Relaxed structures: Im-3m Ta(100) on P213 RuSi(100)

2 cells of Ta(100) on 1 of RuSi(100), with [011] along [010]; the film is strained by +0.9% and +0.9% in the plane and −1.2% along its normal. The learned potential PET-MAD placed the film on the substrate, for up to three pairs of terminations. DFT then relaxed up to 6 Å on each side of the interface, with the rest of the substrate held and the rest of the film rigid, and the same atoms of each slab alone.

The interface (Ru20Si20Ta14), relaxed in r2SCAN+rVV10:
54
Lattice="4.7012 0 0 0 4.7012 0 0 0 48" pbc="T T F"
Ru 0.489 2.013 7.423
Si 2.884 2.802 7.455
Si 0.423 4.338 8.151
Ru 2.851 0.481 8.306
Si 4.277 1.938 9.645
Ru 1.84 2.915 9.638
Si 1.954 0.434 10.518
Ru 4.151 4.15 10.657
Ru 0.548 1.787 11.877
Si 2.766 2.766 12.029
Si 0.413 4.288 12.849
Ru 2.915 0.565 13.001
Ru 1.786 2.915 14.222
Si 4.288 1.938 14.374
Si 1.938 0.413 15.2
Ru 4.136 4.136 15.352
Ru 0.565 1.786 16.573
Si 2.763 2.763 16.725
Si 0.413 4.288 17.55
Ru 2.915 0.565 17.702
Ru 1.786 2.915 18.923
Si 4.288 1.938 19.076
Si 1.938 0.413 19.901
Ru 4.136 4.136 20.053
Ru 0.565 1.786 21.274
Si 2.763 2.763 21.426
Si 0.413 4.288 22.252
Ru 2.915 0.565 22.404
Ru 1.786 2.915 23.625
Si 4.288 1.938 23.777
Si 1.936 0.413 24.6
Ru 4.136 4.134 24.753
Ru 0.549 1.787 25.963
Si 2.748 2.776 26.117
Si 0.409 4.286 26.967
Ru 2.887 0.56 27.057
Ru 1.779 2.893 28.319
Si 4.271 1.909 28.41
Si 1.806 0.66 29.24
Ru 4.112 4.126 29.478
Ta 4.255 1.499 31.019
Ta 1.845 3.697 31.11
Ta 1.887 1.41 32.69
Ta 4.215 3.798 32.686
Ta 4.237 1.441 34.321
Ta 1.875 3.775 34.317
Ta 1.882 1.434 35.94
Ta 4.232 3.785 35.94
Ta 4.232 1.434 37.594
Ta 1.882 3.785 37.594
Ta 1.877 1.432 39.251
Ta 4.228 3.782 39.251
Ta 4.226 1.432 40.666
Ta 1.876 3.782 40.666

The strained slab of Im-3m Ta(100) alone (Ta14), relaxed in r2SCAN+rVV10:
14
Lattice="4.7012 0 0 0 4.7012 0 0 0 23.04" pbc="T T F"
Ta 4.146 1.493 6.812
Ta 1.795 3.844 6.812
Ta 1.796 1.494 8.224
Ta 4.147 3.844 8.224
Ta 4.149 1.494 9.851
Ta 1.798 3.845 9.851
Ta 1.8 1.495 11.518
Ta 4.15 3.845 11.518
Ta 4.15 1.494 13.173
Ta 1.8 3.845 13.173
Ta 1.795 1.492 14.83
Ta 4.146 3.843 14.83
Ta 4.144 1.492 16.244
Ta 1.794 3.843 16.244
